Relaxed structures from a DFT study of H2 adsorbed on Mo(110) precovered with 1.7 (CH3)3CN per nm²

They can include metastable forms and reference structures, such as a clean host or a free molecule. Learned potentials proposed many of the starting structures, and made any amorphous part.

A slab (C12H29Mo100N3), relaxed in rev-vdW-DF2 with the first 50 atoms held:
144
Lattice="13.6343 0 0 -4.5448 12.8545 0 0 0 25" pbc="T T F"
Mo 0 0 6
Mo 2.727 0 6
Mo 5.454 0 6
Mo 8.181 0 6
Mo 10.907 0 6
Mo -0.909 2.571 6
Mo 1.818 2.571 6
Mo 4.545 2.571 6
Mo 7.272 2.571 6
Mo 9.998 2.571 6
Mo -1.818 5.142 6
Mo 0.909 5.142 6
Mo 3.636 5.142 6
Mo 6.363 5.142 6
Mo 9.089 5.142 6
Mo -2.727 7.713 6
Mo 0 7.713 6
Mo 2.727 7.713 6
Mo 5.454 7.713 6
Mo 8.181 7.713 6
Mo -3.636 10.284 6
Mo -0.909 10.284 6
Mo 1.818 10.284 6
Mo 4.545 10.284 6
Mo 7.272 10.284 6
Mo 0.909 1.286 8.226
Mo 3.636 1.286 8.226
Mo 6.363 1.286 8.226
Mo 9.089 1.286 8.226
Mo 11.816 1.286 8.226
Mo 0 3.856 8.226
Mo 2.727 3.856 8.226
Mo 5.454 3.856 8.226
Mo 8.181 3.856 8.226
Mo 10.907 3.856 8.226
Mo -0.909 6.427 8.226
Mo 1.818 6.427 8.226
Mo 4.545 6.427 8.226
Mo 7.272 6.427 8.226
Mo 9.999 6.427 8.226
Mo -1.818 8.998 8.226
Mo 0.909 8.998 8.226
Mo 3.636 8.998 8.226
Mo 6.363 8.998 8.226
Mo 9.089 8.998 8.226
Mo -2.727 11.569 8.226
Mo 0 11.569 8.226
Mo 2.727 11.569 8.226
Mo 5.454 11.569 8.226
Mo 8.181 11.569 8.226
Mo 0.008 0.006 10.445
Mo 4.542 2.574 10.449
Mo 10.016 2.575 10.425
Mo 3.617 5.134 10.428
Mo 11.818 5.127 10.429
Mo 1.829 10.274 10.407
Mo 7.268 10.304 10.412
Mo 9.988 10.291 10.447
Mo 2.729 0 10.455
Mo 8.178 0.006 10.475
Mo 10.909 0.004 10.471
Mo -0.908 2.57 10.461
Mo 1.812 2.561 10.46
Mo 7.282 2.568 10.469
Mo 0.902 5.142 10.474
Mo 6.354 5.143 10.466
Mo 9.096 5.136 10.451
Mo -2.721 7.705 10.466
Mo -0.008 7.712 10.476
Mo 2.728 7.71 10.481
Mo 5.464 7.715 10.477
Mo 8.179 7.718 10.466
Mo -0.899 10.283 10.466
Mo 4.541 10.283 10.483
Mo 0.916 12.848 10.47
Mo 0.922 1.286 12.582
Mo 3.638 1.297 12.593
Mo 9.089 1.272 12.641
Mo 11.791 1.299 12.584
Mo -0.001 3.877 12.592
Mo 2.754 3.869 12.598
Mo 5.457 3.85 12.584
Mo 8.188 3.855 12.579
Mo 10.918 3.851 12.576
Mo 1.912 6.381 12.612
Mo 7.324 6.395 12.645
Mo 10 6.419 12.581
Mo -1.859 9.03 12.642
Mo 6.347 8.98 12.646
Mo 9.104 8.976 12.573
Mo 3.546 9.056 12.616
Mo 5.511 11.49 12.612
Mo -2.727 11.568 12.591
Mo -0.007 11.579 12.573
Mo 6.323 1.307 12.658
Mo -0.887 6.432 12.654
Mo 4.556 6.427 12.666
Mo 0.91 9.007 12.656
Mo 2.717 11.554 12.659
Mo 8.19 11.552 12.667
N 7.703 0.346 13.93
N 5.969 7.344 13.935
N -0.507 8.072 13.929
H 8.628 11.394 14.514
H 7.811 11.692 14.524
C 7.789 0.278 15.421
C 5.935 7.415 15.426
C -0.482 8.02 15.423
H 4.203 8.738 15.432
H 4.745 11.553 15.361
H 9.973 0.35 15.498
H -1.229 5.967 15.531
H 1.229 6.671 15.461
H 6.644 9.478 15.498
H 8.434 2.354 15.621
H 3.8 7 15.573
H -2.505 7.215 15.587
H 7.945 8.256 15.585
H 1.658 8.405 15.56
H -1.876 9.687 15.643
H -0.16 10.168 15.632
H 2.221 11.21 15.552
H 6.667 2.128 15.706
H 5.636 5.267 15.672
H 7.347 5.768 15.663
H 1.136 12.624 15.665
C 4.605 12.549 15.825
C -1.484 6.968 15.92
C 0.929 7.647 15.887
C 4.518 7.777 15.883
C 6.919 8.491 15.909
C 7.637 1.692 15.998
C 6.336 6.051 16.003
C -0.866 9.397 15.979
C 2.123 12.232 15.957
H 4.67 12.425 16.918
H -1.474 6.921 17.02
H 0.973 7.567 16.985
H 4.472 7.881 16.978
H 6.903 8.56 17.008
H 7.692 1.665 17.098
H 6.335 6.085 17.104
H -0.858 9.381 17.081
H 2.169 12.175 17.056

A slab (C12H29Mo100N3), relaxed in rev-vdW-DF2 with the first 50 atoms held:
144
Lattice="13.6343 0 0 -4.5448 12.8545 0 0 0 25" pbc="T T F"
Mo 0 0 6
Mo 2.727 0 6
Mo 5.454 0 6
Mo 8.181 0 6
Mo 10.907 0 6
Mo -0.909 2.571 6
Mo 1.818 2.571 6
Mo 4.545 2.571 6
Mo 7.272 2.571 6
Mo 9.998 2.571 6
Mo -1.818 5.142 6
Mo 0.909 5.142 6
Mo 3.636 5.142 6
Mo 6.363 5.142 6
Mo 9.089 5.142 6
Mo -2.727 7.713 6
Mo 0 7.713 6
Mo 2.727 7.713 6
Mo 5.454 7.713 6
Mo 8.181 7.713 6
Mo -3.636 10.284 6
Mo -0.909 10.284 6
Mo 1.818 10.284 6
Mo 4.545 10.284 6
Mo 7.272 10.284 6
Mo 0.909 1.286 8.226
Mo 3.636 1.286 8.226
Mo 6.363 1.286 8.226
Mo 9.089 1.286 8.226
Mo 11.816 1.286 8.226
Mo 0 3.856 8.226
Mo 2.727 3.856 8.226
Mo 5.454 3.856 8.226
Mo 8.181 3.856 8.226
Mo 10.907 3.856 8.226
Mo -0.909 6.427 8.226
Mo 1.818 6.427 8.226
Mo 4.545 6.427 8.226
Mo 7.272 6.427 8.226
Mo 9.999 6.427 8.226
Mo -1.818 8.998 8.226
Mo 0.909 8.998 8.226
Mo 3.636 8.998 8.226
Mo 6.363 8.998 8.226
Mo 9.089 8.998 8.226
Mo -2.727 11.569 8.226
Mo 0 11.569 8.226
Mo 2.727 11.569 8.226
Mo 5.454 11.569 8.226
Mo 8.181 11.569 8.226
Mo 2.727 0.022 10.428
Mo 5.451 0.006 10.447
Mo 7.264 2.568 10.443
Mo 0.929 5.148 10.426
Mo 9.096 5.148 10.441
Mo 2.73 7.696 10.43
Mo 8.161 7.707 10.428
Mo 6.376 12.844 10.403
Mo 0.001 0.001 10.484
Mo -0.913 2.579 10.476
Mo 1.812 2.578 10.471
Mo 4.543 2.577 10.457
Mo 9.999 2.571 10.473
Mo -1.804 5.137 10.471
Mo 3.638 5.139 10.459
Mo 6.366 5.131 10.46
Mo 0.006 7.708 10.452
Mo 5.445 7.713 10.469
Mo 10.897 7.708 10.468
Mo -3.629 10.28 10.476
Mo -0.912 10.29 10.465
Mo 1.823 10.275 10.47
Mo 4.536 10.28 10.477
Mo 7.273 10.284 10.48
Mo 3.645 12.851 10.467
Mo 0.978 1.206 12.624
Mo 3.629 1.264 12.582
Mo 6.349 1.287 12.582
Mo 9.087 1.274 12.557
Mo 11.804 1.266 12.649
Mo 0.003 3.844 12.646
Mo 2.709 3.852 12.595
Mo 5.453 3.859 12.593
Mo -0.894 6.421 12.575
Mo 1.83 6.42 12.575
Mo 4.544 6.444 12.592
Mo 10.007 6.429 12.573
Mo 7.289 6.462 12.579
Mo -1.769 8.968 12.65
Mo 0.91 8.992 12.581
Mo 6.453 8.958 12.614
Mo 0.005 11.562 12.584
Mo 2.684 11.595 12.64
Mo 8.095 11.629 12.623
Mo 8.186 3.868 12.681
Mo 10.877 3.873 12.668
Mo 3.653 9.001 12.658
Mo 9.104 9.016 12.657
Mo -2.736 11.557 12.657
Mo 5.455 11.578 12.658
N 12.256 2.901 13.93
N -3.119 9.922 13.942
N 4.04 10.643 13.93
H 8.554 3.903 14.537
H 7.69 4.038 14.508
H 0.253 1.271 15.326
C 12.352 2.817 15.419
C -3.159 9.976 15.435
C 4.061 10.594 15.424
H 8.829 11.405 15.434
H 11.37 0.872 15.53
H 0.901 2.933 15.494
H 3.356 8.527 15.532
H 5.799 9.28 15.475
H -2.303 11.985 15.546
H -0.676 4.902 15.644
H 10.029 7.85 15.643
H 2.054 9.749 15.584
H 8.319 9.694 15.564
H -1.098 10.672 15.622
H 6.192 11.023 15.569
H 2.633 12.232 15.634
H 4.339 12.749 15.63
H 10.256 2.259 15.669
H 11.197 4.643 15.732
H -1.864 8.234 15.668
C 0.092 2.256 15.809
C 3.079 9.522 15.919
C 5.477 10.251 15.896
C 9.08 10.424 15.882
C -2.108 10.973 15.943
C 11.253 1.886 15.951
C -1.459 4.221 16.015
C -2.859 8.58 15.997
C 3.647 11.964 15.976
H 0.163 2.11 16.899
H 11.306 1.814 17.048
H 3.087 9.476 17.02
H 5.518 10.178 16.995
H 9.031 10.528 16.978
H -2.128 11.023 17.043
H -1.399 4.181 17.114
H -2.876 8.598 17.098
H 3.649 11.95 17.077

A slab (C12H29Mo100N3), relaxed in rev-vdW-DF2 with the first 50 atoms held:
144
Lattice="13.6343 0 0 -4.5448 12.8545 0 0 0 25" pbc="T T F"
Mo 0 0 6
Mo 2.727 0 6
Mo 5.454 0 6
Mo 8.181 0 6
Mo 10.907 0 6
Mo -0.909 2.571 6
Mo 1.818 2.571 6
Mo 4.545 2.571 6
Mo 7.272 2.571 6
Mo 9.998 2.571 6
Mo -1.818 5.142 6
Mo 0.909 5.142 6
Mo 3.636 5.142 6
Mo 6.363 5.142 6
Mo 9.089 5.142 6
Mo -2.727 7.713 6
Mo 0 7.713 6
Mo 2.727 7.713 6
Mo 5.454 7.713 6
Mo 8.181 7.713 6
Mo -3.636 10.284 6
Mo -0.909 10.284 6
Mo 1.818 10.284 6
Mo 4.545 10.284 6
Mo 7.272 10.284 6
Mo 0.909 1.286 8.226
Mo 3.636 1.286 8.226
Mo 6.363 1.286 8.226
Mo 9.089 1.286 8.226
Mo 11.816 1.286 8.226
Mo 0 3.856 8.226
Mo 2.727 3.856 8.226
Mo 5.454 3.856 8.226
Mo 8.181 3.856 8.226
Mo 10.907 3.856 8.226
Mo -0.909 6.427 8.226
Mo 1.818 6.427 8.226
Mo 4.545 6.427 8.226
Mo 7.272 6.427 8.226
Mo 9.999 6.427 8.226
Mo -1.818 8.998 8.226
Mo 0.909 8.998 8.226
Mo 3.636 8.998 8.226
Mo 6.363 8.998 8.226
Mo 9.089 8.998 8.226
Mo -2.727 11.569 8.226
Mo 0 11.569 8.226
Mo 2.727 11.569 8.226
Mo 5.454 11.569 8.226
Mo 8.181 11.569 8.226
Mo 5.453 0.017 10.429
Mo 10.918 0.005 10.444
Mo 7.269 2.551 10.425
Mo 3.657 5.154 10.425
Mo -2.728 7.713 10.398
Mo 4.537 10.274 10.444
Mo 9.093 12.831 10.428
Mo 2.729 -0.001 10.485
Mo 1.814 2.573 10.472
Mo 4.54 2.58 10.469
Mo 9.991 2.577 10.472
Mo 12.725 2.563 10.469
Mo 0.92 5.138 10.465
Mo 6.369 5.134 10.473
Mo 9.079 5.141 10.47
Mo 11.811 5.152 10.466
Mo -0.006 7.716 10.469
Mo 2.73 7.715 10.453
Mo 5.457 7.716 10.453
Mo 8.189 7.71 10.47
Mo -3.629 10.273 10.47
Mo -0.902 10.285 10.474
Mo 1.811 10.29 10.474
Mo 7.26 10.285 10.458
Mo 3.645 12.843 10.461
Mo 3.72 1.212 12.626
Mo 0.933 1.291 12.649
Mo 6.378 1.286 12.571
Mo 9.069 1.331 12.584
Mo 11.817 1.277 12.577
Mo 10.977 3.821 12.61
Mo 2.721 3.851 12.647
Mo 5.43 3.851 12.585
Mo 8.198 3.858 12.648
Mo -0.922 6.425 12.585
Mo 1.816 6.422 12.581
Mo 4.537 6.397 12.582
Mo 10.01 6.452 12.645
Mo -1.823 8.97 12.643
Mo 0.944 8.967 12.649
Mo 3.636 8.986 12.588
Mo 6.365 8.984 12.585
Mo 9.107 9.002 12.578
Mo -2.8 11.636 12.626
Mo 2.734 11.579 12.576
Mo 8.191 11.587 12.591
Mo -0.031 3.873 12.661
Mo 7.237 6.448 12.657
Mo -0.007 11.561 12.657
Mo 5.483 11.556 12.681
N 1.345 2.918 13.941
N 8.627 5.484 13.93
N -0.441 9.925 13.926
H 4.987 11.575 14.53
H 5.84 11.671 14.557
H 3.004 1.34 15.367
C 1.419 2.837 15.431
H 10.028 3.673 15.39
H 10.897 5.238 15.45
C 8.721 5.42 15.421
C -0.524 9.992 15.417
H -2.021 11.577 15.36
H 0.484 0.863 15.529
H 3.595 3.023 15.528
H -2.709 9.93 15.494
H 0.513 11.912 15.545
H -0.665 2.223 15.648
H 7.479 3.63 15.578
H 9.602 7.409 15.596
H -1.173 7.918 15.617
H 0.2 4.623 15.723
H 1.953 4.941 15.664
H 6.569 5.161 15.681
H 7.823 7.391 15.701
H 0.593 8.139 15.71
H 1.588 10.491 15.655
C 2.805 2.321 15.841
C 10.012 4.692 15.819
C -1.882 10.58 15.823
C 0.338 1.875 15.944
C 0.604 10.888 15.95
C 1.187 4.234 16.023
C 7.506 4.66 15.973
C 8.737 6.846 15.988
C -0.376 8.579 15.997
H 2.868 2.187 16.932
H 10.091 4.602 16.913
H -1.948 10.704 16.915
H 0.376 1.806 17.043
H 0.561 10.946 17.049
H 1.23 4.195 17.123
H 7.553 4.61 17.072
H 8.803 6.821 17.087
H -0.437 8.608 17.097

A slab (C12H29Mo100N3), relaxed in rev-vdW-DF2 with the first 50 atoms held:
144
Lattice="13.6343 0 0 -4.5448 12.8545 0 0 0 25" pbc="T T F"
Mo 0 0 6
Mo 2.727 0 6
Mo 5.454 0 6
Mo 8.181 0 6
Mo 10.907 0 6
Mo -0.909 2.571 6
Mo 1.818 2.571 6
Mo 4.545 2.571 6
Mo 7.272 2.571 6
Mo 9.998 2.571 6
Mo -1.818 5.142 6
Mo 0.909 5.142 6
Mo 3.636 5.142 6
Mo 6.363 5.142 6
Mo 9.089 5.142 6
Mo -2.727 7.713 6
Mo 0 7.713 6
Mo 2.727 7.713 6
Mo 5.454 7.713 6
Mo 8.181 7.713 6
Mo -3.636 10.284 6
Mo -0.909 10.284 6
Mo 1.818 10.284 6
Mo 4.545 10.284 6
Mo 7.272 10.284 6
Mo 0.909 1.286 8.226
Mo 3.636 1.286 8.226
Mo 6.363 1.286 8.226
Mo 9.089 1.286 8.226
Mo 11.816 1.286 8.226
Mo 0 3.856 8.226
Mo 2.727 3.856 8.226
Mo 5.454 3.856 8.226
Mo 8.181 3.856 8.226
Mo 10.907 3.856 8.226
Mo -0.909 6.427 8.226
Mo 1.818 6.427 8.226
Mo 4.545 6.427 8.226
Mo 7.272 6.427 8.226
Mo 9.999 6.427 8.226
Mo -1.818 8.998 8.226
Mo 0.909 8.998 8.226
Mo 3.636 8.998 8.226
Mo 6.363 8.998 8.226
Mo 9.089 8.998 8.226
Mo -2.727 11.569 8.226
Mo 0 11.569 8.226
Mo 2.727 11.569 8.226
Mo 5.454 11.569 8.226
Mo 8.181 11.569 8.226
Mo 1.799 2.561 10.428
Mo 10.012 2.56 10.403
Mo 0.017 7.715 10.426
Mo 5.456 7.733 10.424
Mo 8.177 7.706 10.442
Mo -3.636 10.289 10.443
Mo 1.815 10.266 10.423
Mo 2.727 -0.001 10.455
Mo 10.904 0.005 10.474
Mo 4.54 2.573 10.464
Mo 7.281 2.566 10.469
Mo 12.718 2.574 10.471
Mo 0.91 5.14 10.484
Mo 3.639 5.139 10.47
Mo 9.098 5.13 10.47
Mo -1.82 5.15 10.475
Mo 6.359 5.152 10.469
Mo -2.727 7.713 10.475
Mo 2.736 7.71 10.468
Mo -0.907 10.282 10.457
Mo 4.537 10.286 10.468
Mo 7.279 10.287 10.458
Mo 0.918 12.849 10.471
Mo 3.632 12.852 10.47
Mo 9.085 12.853 10.457
Mo 0.927 1.291 12.581
Mo 3.643 1.28 12.583
Mo 9.118 1.297 12.647
Mo 11.802 1.301 12.606
Mo 0.096 3.804 12.624
Mo 10.901 3.834 12.642
Mo 8.185 3.857 12.566
Mo -0.906 6.416 12.65
Mo 4.538 6.421 12.638
Mo 7.267 6.423 12.575
Mo 1.728 6.472 12.628
Mo -1.796 9.006 12.568
Mo 0.917 9.006 12.573
Mo 3.629 8.997 12.599
Mo 6.327 8.967 12.573
Mo 5.528 11.518 12.612
Mo -2.738 11.585 12.582
Mo 0.01 11.563 12.579
Mo 2.729 11.576 12.643
Mo 8.188 11.569 12.603
Mo 6.343 1.308 12.66
Mo 5.487 3.835 12.66
Mo 2.731 3.866 12.654
Mo 9.968 6.444 12.665
Mo 9.091 8.988 12.676
N 7.73 0.323 13.929
N 4.118 4.819 13.939
N 11.335 5.461 13.927
H 9.194 8.625 14.533
H 8.777 9.391 14.51
H -0.29 4.353 15.348
H 2.01 5.729 15.343
H 5.299 12.253 15.332
C 7.837 0.25 15.418
C 4.018 4.884 15.428
C 11.44 5.414 15.417
H 11.922 3.282 15.515
H -0.587 6.895 15.51
H 3.311 6.952 15.494
H 3.99 11.035 15.47
H 9.285 1.873 15.563
H 2.589 3.235 15.566
H 9.589 4.283 15.645
H 5.724 6.231 15.629
H -2.226 7.587 15.64
H 1.58 11.767 15.626
H 5.712 0.642 15.724
H 7.584 2.402 15.666
H 4.296 2.735 15.676
H 6.146 4.502 15.721
H 9.375 6.049 15.728
C -1.284 4.248 15.825
C 2.986 5.95 15.819
C 4.32 12.032 15.802
C -1.595 6.732 15.93
C 8.291 1.611 15.963
C 3.578 3.516 15.969
C 10.04 5.217 16.014
C 5.391 5.251 16.009
C 1.922 12.744 16.006
H -1.133 4.231 16.916
H 2.832 5.97 16.91
H 4.473 12.005 16.892
H -1.512 6.714 17.028
H 8.355 1.586 17.062
H 3.511 3.541 17.068
H 10.094 5.173 17.113
H 5.342 5.298 17.109
H 1.977 12.695 17.105

A slab (C12H29Mo100N3), relaxed in rev-vdW-DF2 with the first 50 atoms held:
144
Lattice="13.6343 0 0 -4.5448 12.8545 0 0 0 25" pbc="T T F"
Mo 0 0 6
Mo 2.727 0 6
Mo 5.454 0 6
Mo 8.181 0 6
Mo 10.907 0 6
Mo -0.909 2.571 6
Mo 1.818 2.571 6
Mo 4.545 2.571 6
Mo 7.272 2.571 6
Mo 9.998 2.571 6
Mo -1.818 5.142 6
Mo 0.909 5.142 6
Mo 3.636 5.142 6
Mo 6.363 5.142 6
Mo 9.089 5.142 6
Mo -2.727 7.713 6
Mo 0 7.713 6
Mo 2.727 7.713 6
Mo 5.454 7.713 6
Mo 8.181 7.713 6
Mo -3.636 10.284 6
Mo -0.909 10.284 6
Mo 1.818 10.284 6
Mo 4.545 10.284 6
Mo 7.272 10.284 6
Mo 0.909 1.286 8.226
Mo 3.636 1.286 8.226
Mo 6.363 1.286 8.226
Mo 9.089 1.286 8.226
Mo 11.816 1.286 8.226
Mo 0 3.856 8.226
Mo 2.727 3.856 8.226
Mo 5.454 3.856 8.226
Mo 8.181 3.856 8.226
Mo 10.907 3.856 8.226
Mo -0.909 6.427 8.226
Mo 1.818 6.427 8.226
Mo 4.545 6.427 8.226
Mo 7.272 6.427 8.226
Mo 9.999 6.427 8.226
Mo -1.818 8.998 8.226
Mo 0.909 8.998 8.226
Mo 3.636 8.998 8.226
Mo 6.363 8.998 8.226
Mo 9.089 8.998 8.226
Mo -2.727 11.569 8.226
Mo 0 11.569 8.226
Mo 2.727 11.569 8.226
Mo 5.454 11.569 8.226
Mo 8.181 11.569 8.226
Mo -1.806 5.131 10.407
Mo 6.357 5.143 10.444
Mo 3.635 5.163 10.428
Mo -3.636 10.287 10.449
Mo 1.836 10.289 10.426
Mo 3.639 12.839 10.43
Mo 9.07 12.847 10.426
Mo 2.719 0 10.465
Mo 10.9 0.001 10.471
Mo -0.907 2.57 10.48
Mo 1.825 2.567 10.474
Mo 4.542 2.577 10.464
Mo 7.277 2.562 10.469
Mo 9.99 2.569 10.477
Mo 0.91 5.142 10.485
Mo 9.098 5.141 10.467
Mo -2.723 7.706 10.47
Mo -0.003 7.719 10.475
Mo 2.723 7.72 10.47
Mo 5.457 7.716 10.455
Mo 8.178 7.715 10.454
Mo -0.899 10.281 10.469
Mo 4.548 10.28 10.46
Mo 7.27 10.279 10.456
Mo 0.915 12.85 10.45
Mo 11.912 1.24 12.608
Mo 3.686 1.254 12.648
Mo 6.364 1.278 12.578
Mo 5.46 3.85 12.581
Mo -0.088 3.916 12.62
Mo 8.137 3.889 12.644
Mo 1.888 6.351 12.62
Mo 4.542 6.405 12.585
Mo 7.257 6.432 12.592
Mo 9.988 6.435 12.569
Mo 0.909 8.984 12.644
Mo 3.62 8.995 12.589
Mo 6.375 8.992 12.596
Mo 9.086 9.009 12.598
Mo -2.721 11.564 12.582
Mo 0.009 11.566 12.577
Mo 2.739 11.56 12.572
Mo 5.455 11.583 12.594
Mo 8.205 11.577 12.59
Mo 0.925 1.297 12.656
Mo 9.108 1.288 12.653
Mo 2.716 3.842 12.656
Mo 10.909 3.867 12.655
Mo -0.922 6.412 12.654
Mo -1.859 9.016 12.654
N 2.337 2.204 13.941
N 9.492 2.929 13.926
N -0.478 8.055 13.926
H 1.133 6.424 15.345
H 11.253 1.544 15.444
C 2.299 2.259 15.434
C 9.523 2.869 15.42
H 0.66 3.696 15.435
C -0.392 7.981 15.417
H 8.805 0.805 15.52
H 3.165 4.263 15.546
H -1.391 6.044 15.536
H 1.792 8.083 15.499
H 1.845 0.133 15.639
H 0.142 1.987 15.562
H 7.511 2.035 15.586
H 4.363 2.944 15.618
H 11.657 3.284 15.557
H 9.817 5.021 15.638
H 0.224 10.065 15.63
H 3.587 0.512 15.668
H 8.108 4.516 15.652
H -2.494 7.444 15.658
H -1.54 9.814 15.711
C 0.976 7.414 15.818
C 8.537 1.801 15.914
C 10.939 2.512 15.879
C 0.906 2.713 15.881
C 3.355 3.25 15.94
C -1.502 7.063 15.948
C 2.593 0.86 15.994
C 9.123 4.239 15.984
C -0.565 9.39 16.002
H 8.178 12.035 16.237
H 1.043 7.279 16.909
H 8.55 1.749 17.014
H 10.987 2.422 16.976
H 0.857 2.813 16.977
H 3.337 3.299 17.041
H -1.456 6.999 17.046
H 8.243 12.191 16.971
H 2.573 0.878 17.095
H 9.134 4.218 17.085
H -0.511 9.357 17.101

A slab (C12H29Mo100N3), relaxed in rev-vdW-DF2 with the first 50 atoms held:
144
Lattice="13.6343 0 0 -4.5448 12.8545 0 0 0 27.5" pbc="T T F"
Mo 0 0 6
Mo 2.727 0 6
Mo 5.454 0 6
Mo 8.181 0 6
Mo 10.907 0 6
Mo -0.909 2.571 6
Mo 1.818 2.571 6
Mo 4.545 2.571 6
Mo 7.272 2.571 6
Mo 9.998 2.571 6
Mo -1.818 5.142 6
Mo 0.909 5.142 6
Mo 3.636 5.142 6
Mo 6.363 5.142 6
Mo 9.089 5.142 6
Mo -2.727 7.713 6
Mo 0 7.713 6
Mo 2.727 7.713 6
Mo 5.454 7.713 6
Mo 8.181 7.713 6
Mo -3.636 10.284 6
Mo -0.909 10.284 6
Mo 1.818 10.284 6
Mo 4.545 10.284 6
Mo 7.272 10.284 6
Mo 0.909 1.286 8.226
Mo 3.636 1.286 8.226
Mo 6.363 1.286 8.226
Mo 9.089 1.286 8.226
Mo 11.816 1.286 8.226
Mo 0 3.856 8.226
Mo 2.727 3.856 8.226
Mo 5.454 3.856 8.226
Mo 8.181 3.856 8.226
Mo 10.907 3.856 8.226
Mo -0.909 6.427 8.226
Mo 1.818 6.427 8.226
Mo 4.545 6.427 8.226
Mo 7.272 6.427 8.226
Mo 9.999 6.427 8.226
Mo -1.818 8.998 8.226
Mo 0.909 8.998 8.226
Mo 3.636 8.998 8.226
Mo 6.363 8.998 8.226
Mo 9.089 8.998 8.226
Mo -2.727 11.569 8.226
Mo 0 11.569 8.226
Mo 2.727 11.569 8.226
Mo 5.454 11.569 8.226
Mo 8.181 11.569 8.226
Mo 2.726 0.004 10.45
Mo 8.198 0.005 10.427
Mo 1.799 2.564 10.426
Mo 10.002 2.555 10.43
Mo 0.013 7.702 10.408
Mo 5.453 7.733 10.427
Mo 8.174 7.714 10.445
Mo 4.537 2.571 10.466
Mo 7.278 2.567 10.452
Mo 12.718 2.572 10.472
Mo 0.911 5.14 10.481
Mo 3.643 5.138 10.475
Mo 6.359 5.148 10.465
Mo 9.095 5.133 10.469
Mo 11.809 5.141 10.477
Mo -2.719 7.712 10.467
Mo 2.728 7.712 10.486
Mo -3.638 10.286 10.456
Mo -0.904 10.277 10.471
Mo 1.815 10.289 10.475
Mo 4.54 10.291 10.47
Mo 7.274 10.286 10.455
Mo 0.92 12.852 10.469
Mo 6.366 12.852 10.46
Mo 9.088 12.85 10.458
Mo 0.932 1.294 12.591
Mo 3.642 1.28 12.581
Mo 6.374 1.283 12.577
Mo 9.103 1.277 12.572
Mo 11.817 1.299 12.596
Mo 0.095 3.811 12.612
Mo 5.504 3.825 12.648
Mo 8.183 3.848 12.579
Mo 7.278 6.421 12.581
Mo 1.728 6.488 12.622
Mo 9.955 6.46 12.643
Mo 3.706 8.922 12.62
Mo -1.828 9.006 12.571
Mo 6.359 8.976 12.585
Mo 9.074 9.003 12.593
Mo -2.731 11.58 12.598
Mo 2.728 11.556 12.644
Mo 5.44 11.566 12.59
Mo 8.192 11.563 12.598
Mo 2.743 3.867 12.658
Mo 10.926 3.86 12.652
Mo -0.908 6.439 12.655
Mo 4.535 6.414 12.658
Mo 0.895 8.982 12.655
Mo -0.039 11.587 12.654
N 4.156 4.774 13.943
N 11.309 5.5 13.927
N 1.344 10.625 13.926
H -0.659 4.012 15.449
C 4.122 4.826 15.436
C 11.335 5.448 15.422
H 2.493 6.275 15.446
H 2.99 9.032 15.352
C 1.43 10.556 15.418
H 10.477 3.439 15.544
H 0.478 8.595 15.542
H 3.611 10.706 15.501
H 3.648 2.704 15.643
H 1.963 4.57 15.57
H 9.272 4.757 15.585
H 6.192 5.496 15.612
H -0.144 5.723 15.557
H 5.003 6.825 15.551
H -1.859 7.576 15.619
H 1.998 12.653 15.627
H 5.394 3.065 15.658
H 10.037 7.19 15.654
H -0.659 9.969 15.653
H 0.241 12.363 15.705
C 2.81 10.02 15.821
C 10.277 4.456 15.923
C -0.908 4.999 15.881
C 2.734 5.29 15.889
C 5.188 5.809 15.941
C 0.341 9.613 15.948
C 4.406 3.424 15.992
C 11.033 6.846 15.978
C 1.225 11.962 15.999
H 2.878 9.89 16.913
H 10.28 4.419 17.024
H -0.866 4.91 16.978
H 2.69 5.388 16.985
H 5.176 5.853 17.041
H 0.384 9.556 17.047
H 4.396 3.441 17.093
H 11.056 6.832 17.079
H 1.277 11.932 17.098
H 12.369 2.165 18.51
H 11.745 2.507 18.744
